Relaxed structures from a DFT study of an ordered monolayer of the thiol C4H10S (R-SH → RS* + ½ H2, R = butyl) on bare Au(111)

They can include metastable forms, forms that only their symmetry keeps from distorting, and reference structures, such as a clean host or a free molecule. Many lattices were held, and may come from another functional. Learned potentials proposed many of the starting structures, and made any amorphous part.

A slab (20 Au, 8 C, 18 H and 2 S atoms), relaxed in rev-vdW-DF2 with the first 10 atoms held:
48
Lattice="-1.4497 7.5328 0 -4.3491 -2.5109 0 0 0 36" pbc="T T F"
Au -4.349 -0.837 1
Au -1.45 -0.837 1
Au -2.899 1.674 1
Au -4.349 4.185 1
Au -1.45 4.185 1
Au -2.899 -1.674 3.367
Au -4.349 0.837 3.367
Au -1.45 0.837 3.367
Au -2.899 3.348 3.367
Au -1.45 5.859 3.367
Au -4.313 2.481 5.74
Au -5.783 5.025 5.712
Au -2.848 0.003 5.751
Au -1.449 2.527 5.802
Au -2.82 5.032 5.767
Au -4.304 4.241 8.022
Au -4.294 -0.85 8.073
Au -1.42 -0.773 8.201
Au -2.812 1.775 8.212
Au -1.429 4.265 8.278
S -4.251 1.504 10.218
S -3.059 6.442 10.547
H -4.568 3.877 10.675
H -1.575 1.321 10.78
H -4.361 -1.898 11.237
C -4.028 3.062 11.184
H -2.95 3.297 11.162
C -1.106 0.485 11.324
C -4.539 2.871 12.609
H -1.289 5.268 12.577
H -2.659 0.428 12.812
C -1.556 0.484 12.783
H -4.135 1.932 13.029
H -1.442 2.627 13.002
H -4.506 4.985 13.082
H -1.188 -0.425 13.29
H -4.328 -0.733 13.502
C -1.083 1.729 13.536
C -4.159 4.037 13.528
H -3.057 4.115 13.578
C -4.725 3.88 14.94
H -1.477 6.345 14.927
C -1.553 1.757 14.989
H -2.65 1.678 15.051
H -4.367 2.952 15.414
H -1.255 2.691 15.494
H -1.13 0.916 15.561
H -4.43 4.722 15.587

A slab (20 Au, 8 C, 18 H and 2 S atoms), relaxed in rev-vdW-DF2 with the first 10 atoms held:
48
Lattice="-1.4497 7.5328 0 -4.3491 -2.5109 0 0 0 36" pbc="T T F"
Au -4.349 -0.837 1
Au -1.45 -0.837 1
Au -2.899 1.674 1
Au -4.349 4.185 1
Au -1.45 4.185 1
Au -2.899 -1.674 3.367
Au -4.349 0.837 3.367
Au -1.45 0.837 3.367
Au -2.899 3.348 3.367
Au -1.45 5.859 3.367
Au -2.872 -0.03 5.74
Au -2.875 4.987 5.705
Au -1.391 2.434 5.761
Au -4.277 2.503 5.769
Au -5.729 4.995 5.809
Au -1.455 4.138 8.004
Au -2.834 6.576 8.089
Au -2.69 1.606 8.161
Au -4.216 -1.016 8.257
Au -4.308 4.019 8.311
S -3.834 0.584 10.064
H -2.06 4.44 10.498
S -4.444 4.104 10.705
H -2.433 2.812 11.101
H -2.459 -1.08 11.152
C -2.689 3.881 11.211
C -2.733 -0.041 11.399
H -1.828 0.589 11.43
H -4.493 -0.531 12.546
C -2.37 4.386 12.615
C -3.557 0.044 12.684
H -1.269 4.39 12.698
H -2.662 5.443 12.698
H -3.857 1.092 12.84
H -2.581 2.526 13.663
H -4.052 3.511 13.675
H -2.738 -1.561 13.85
C -2.95 3.563 13.764
C -2.839 -0.47 13.932
H -1.811 -0.059 13.974
C -2.56 4.096 15.145
H -4.611 -0.541 15.202
C -3.585 -0.135 15.222
H -1.468 4.205 15.229
H -3.003 5.083 15.343
H -3.66 0.954 15.37
H -2.891 3.417 15.948
H -3.076 -0.559 16.101

A slab (20 Au, 8 C, 18 H and 2 S atoms), relaxed in rev-vdW-DF2 with the first 10 atoms held:
48
Lattice="-1.4497 7.5328 0 -4.3491 -2.5109 0 0 0 36" pbc="T T F"
Au -4.349 -0.837 1
Au -1.45 -0.837 1
Au -2.899 1.674 1
Au -4.349 4.185 1
Au -1.45 4.185 1
Au -2.899 -1.674 3.367
Au -4.349 0.837 3.367
Au -1.45 0.837 3.367
Au -2.899 3.348 3.367
Au -1.45 5.859 3.367
Au -4.313 2.455 5.736
Au -5.782 5.003 5.708
Au -2.852 -0.024 5.76
Au -1.47 2.492 5.789
Au -2.829 5.031 5.783
Au -4.325 4.177 8.014
Au -4.31 -0.907 8.071
Au -1.442 4.12 8.202
Au -2.838 1.63 8.253
Au -2.861 6.665 8.256
S -4.384 1.901 10.197
S -1.468 -0.603 10.628
H -4.182 4.86 10.571
H -4.141 -0.423 10.904
H -2.491 4.604 11.065
H -1.441 2.728 11.2
C -3.371 5.25 11.211
C -4.712 0.442 11.278
C -4.309 0.831 12.704
C -3.831 5.214 12.665
H -3.362 -1.823 12.755
H -3.228 0.645 12.836
H -4.447 1.922 12.834
H -4.014 4.147 12.904
H -1.841 5.408 13.488
H -1.338 -0.642 13.551
H -1.847 2.829 13.624
H -0.648 1.539 13.709
C -2.856 5.796 13.687
C -0.771 2.633 13.792
C -3.269 5.466 15.121
C -4.718 0.594 15.189
H -4.911 1.672 15.311
H -3.262 4.375 15.29
H -4.289 5.823 15.333
H -3.642 0.43 15.369
H -2.592 5.922 15.86
H -0.927 2.573 15.976

A slab (12 Au, 4 C, 9 H and 1 S atoms), relaxed in rev-vdW-DF2 with the first 6 atoms held:
26
Lattice="0 5.0219 0 -4.3491 -2.5109 0 0 0 36" pbc="T T F"
Au -1.45 -0.837 1
Au -2.899 1.674 1
Au 0 1.674 1
Au -2.899 -1.674 3.367
Au -1.45 0.837 3.367
Au 0 3.348 3.367
Au -1.45 2.481 5.726
Au -2.95 0.017 5.772
Au -4.297 2.528 5.772
Au -1.447 -0.812 7.975
Au -4.277 -0.739 8.274
Au -2.971 1.769 8.273
S -1.444 1.481 10.202
H -1.605 3.883 10.571
C -1.471 3.008 11.225
H -0.473 3.088 11.69
H -3.554 2.831 11.757
C -2.579 2.94 12.27
H -2.701 0.05 12.498
H -2.449 2.047 12.906
C -2.596 -0.832 13.152
H -1.619 -0.725 13.658
H -0.355 1.571 13.7
C -3.719 -0.856 14.188
H -3.724 0.059 14.802
H -3.615 -1.717 14.87

A slab (12 Au, 4 C, 9 H and 1 S atoms), relaxed in rev-vdW-DF2 with the first 6 atoms held:
26
Lattice="0 5.0219 0 -4.3491 -2.5109 0 0 0 36" pbc="T T F"
Au -1.45 -0.837 1
Au -2.899 1.674 1
Au 0 1.674 1
Au -2.899 -1.674 3.367
Au -1.45 0.837 3.367
Au 0 3.348 3.367
Au -1.497 2.526 5.722
Au -2.883 0.037 5.788
Au -0.037 4.967 5.77
Au -0.054 1.653 7.988
Au -1.466 -0.816 8.279
Au -2.973 1.602 8.279
S -2.103 2.832 10.261
H -3.52 -0.271 10.716
H -0.07 0.701 10.861
C -3.478 -1.298 11.116
C -3.244 -1.281 12.624
H -2.001 0.483 12.618
H -1.097 3.988 12.617
H -3.222 2.705 13.013
H -4.128 -0.795 13.083
C -1.981 -0.534 13.054
C -1.835 -0.455 14.572
H -0.926 0.092 14.868
H -2.699 0.059 15.027
H -1.779 3.559 15.017

A slab (12 Au, 4 C, 9 H and 1 S atoms), relaxed in rev-vdW-DF2 with the first 6 atoms held:
26
Lattice="0 5.0219 0 -4.3491 -2.5109 0 0 0 36" pbc="T T F"
Au -1.45 -0.837 1
Au -2.899 1.674 1
Au 0 1.674 1
Au -2.899 -1.674 3.367
Au -1.45 0.837 3.367
Au 0 3.348 3.367
Au -0.001 4.997 5.724
Au -2.854 0.012 5.77
Au -1.494 2.53 5.78
Au -4.346 -0.82 7.998
Au -2.829 1.768 8.236
Au -1.517 -0.725 8.282
S -4.322 1.426 10.187
H -3.381 -1.412 10.748
C -3.939 -2.183 11.304
H -1.341 1.58 11.336
C -0.78 0.934 12.034
H -3.249 2.381 12.031
H -1.472 0.139 12.37
H -3.869 -0.052 12.906
C -0.281 1.732 13.248
H -1.831 3.256 13.397
H -4.11 -1.472 13.932
C -1.375 2.469 14.015
H -2.177 1.779 14.33
H -0.974 2.95 14.921

A slab (28 Au, 8 C, 18 H and 2 S atoms), relaxed in rev-vdW-DF2 with the first 14 atoms held:
56
Lattice="-2.8994 10.0437 0 -4.3491 -2.5109 0 0 0 36" pbc="T T F"
Au -4.349 -0.837 1
Au -1.45 -0.837 1
Au -2.899 1.674 1
Au -4.349 4.185 1
Au -1.45 4.185 1
Au -5.799 6.696 1
Au -2.899 6.696 1
Au -2.899 -1.674 3.367
Au -4.349 0.837 3.367
Au -1.45 0.837 3.367
Au -5.799 3.348 3.367
Au -2.899 3.348 3.367
Au -4.349 5.859 3.367
Au -2.899 8.37 3.367
Au -4.347 -2.48 5.709
Au -4.329 7.523 5.706
Au -2.94 0.023 5.8
Au -1.432 2.51 5.754
Au -4.262 2.579 5.802
Au -5.799 4.998 5.822
Au -2.901 5.056 5.753
Au -1.362 4.262 8.007
Au -4.324 9.178 8.037
Au -5.812 6.764 8.08
Au -4.272 -0.825 8.279
Au -2.88 1.706 8.275
Au -4.252 4.21 8.33
Au -2.796 6.798 8.263
S -1.405 1.834 10.261
S -3.724 5.717 10.271
H -1.835 -0.56 10.503
H -1.551 4.644 10.541
H -6.677 7.243 11.117
C -1.515 0.248 11.186
C -2.225 5.2 11.215
H -6.057 3.622 11.501
C -0.209 -0.108 11.882
H -2.33 0.404 11.916
H -3.11 3.442 12.081
H -3.619 7.852 12.137
C -2.592 4.356 12.426
H -4.211 -1.764 12.494
H -4.941 1.036 12.548
H -5.514 5.633 12.734
C -3.269 8.693 12.765
H -3.302 4.904 13.073
C -1.349 3.967 13.237
C -6.317 5.803 13.47
H -4.065 8.873 13.512
H -5.249 2.364 13.68
H -2.075 2.021 13.897
H -6.43 4.887 14.072
H -5.982 6.609 14.146
C -1.668 2.95 14.332
H -5.121 0.174 14.915
H -2.421 3.343 15.035

A slab (28 Au, 8 C, 18 H and 2 S atoms), relaxed in rev-vdW-DF2 with the first 14 atoms held:
56
Lattice="-7.2484 2.5109 0 -5.7987 -5.0219 0 0 0 36" pbc="T T F"
Au -8.698 -3.348 1
Au -5.799 -3.348 1
Au -10.148 -0.837 1
Au -7.248 -0.837 1
Au -4.349 -0.837 1
Au -1.45 -0.837 1
Au -5.799 1.674 1
Au -7.248 -4.185 3.367
Au -11.598 -1.674 3.367
Au -8.698 -1.674 3.367
Au -5.799 -1.674 3.367
Au -2.899 -1.674 3.367
Au -7.248 0.837 3.367
Au -4.349 0.837 3.367
Au -4.307 -2.554 5.749
Au -7.257 -2.505 5.746
Au -5.828 -0.011 5.732
Au -2.894 -0.027 5.727
Au -7.252 2.494 5.735
Au -10.1 -2.516 5.777
Au -8.701 0.01 5.824
Au -8.705 -3.387 8.115
Au -5.783 -3.336 8.096
Au -4.438 -0.831 8.062
Au -5.757 1.725 8.133
Au -7.204 -0.798 8.203
Au -1.346 -0.804 8.22
Au -10.239 -0.717 8.304
S -8.637 -1.192 10.166
S -2.624 0.214 10.163
H -6.089 -2.78 10.601
H -6.529 1.095 10.744
H -5.479 -4.349 11.148
C -6.146 -3.515 11.429
H -6.114 -0.497 11.364
H -8.877 0.873 11.396
C -8.224 -0.006 11.5
C -7.575 -3.992 11.584
C -6.753 0.381 11.561
H -8.226 -3.144 11.848
H -4.124 -1.619 11.789
H -10.521 -2.882 12.132
H -10.793 -0.675 12.377
H -8.517 -0.543 12.421
H -1.849 0.284 12.397
C -4.224 -2.352 12.608
C -5.657 -2.858 12.726
H -4.259 0.61 12.901
C -6.396 0.993 12.918
H -6.338 -2.028 12.99
C -4.947 1.466 12.976
H -7.08 1.833 13.13
H -3.879 -1.878 13.542
H -5.731 -3.582 13.558
H -6.58 0.247 13.714
H -10.526 -3.022 13.914

A slab (28 Au, 8 C, 18 H and 2 S atoms), relaxed in rev-vdW-DF2 with the first 14 atoms held:
56
Lattice="-7.2484 2.5109 0 -5.7987 -5.0219 0 0 0 36" pbc="T T F"
Au -8.698 -3.348 1
Au -5.799 -3.348 1
Au -10.148 -0.837 1
Au -7.248 -0.837 1
Au -4.349 -0.837 1
Au -1.45 -0.837 1
Au -5.799 1.674 1
Au -7.248 -4.185 3.367
Au -11.598 -1.674 3.367
Au -8.698 -1.674 3.367
Au -5.799 -1.674 3.367
Au -2.899 -1.674 3.367
Au -7.248 0.837 3.367
Au -4.349 0.837 3.367
Au -8.692 -0.047 5.749
Au -2.918 -0.012 5.73
Au -7.215 2.492 5.662
Au -7.257 -2.557 5.817
Au -10.117 -2.525 5.767
Au -4.29 -2.527 5.83
Au -5.799 -0.089 5.768
Au -1.362 -0.821 7.969
Au -5.799 1.636 8.047
Au -5.748 -3.421 8.169
Au -4.312 -0.969 8.245
Au -7.173 -0.923 8.217
Au -8.668 -3.416 8.251
Au -10.161 -0.957 8.345
S -8.545 -0.27 10.15
S -3.489 0.242 10.257
H -5.868 0.65 10.649
H -10.666 -2.987 11.145
C -4.936 0.935 11.165
H -8.492 -2.436 11.287
C -8.307 -1.394 11.59
H -7.242 -1.313 11.869
H -10.27 -1.081 12.445
H -5.059 -0.697 12.58
C -4.907 0.399 12.595
C -9.212 -0.92 12.725
H -9.1 0.175 12.843
H -3.901 0.556 13.025
H -6.966 0.853 13.092
H -11.637 -2.86 13.433
C -5.957 1.064 13.49
H -9.079 -2.685 13.978
C -8.908 -1.599 14.063
H -7.834 -1.478 14.292
C -5.853 0.611 14.946
H -10.821 -1.142 15.011
H -5.935 -0.485 15.029
C -9.743 -1.023 15.206
H -9.546 0.054 15.33
H -4.883 0.901 15.38
H -6.645 1.055 15.568
H -9.519 -1.518 16.163
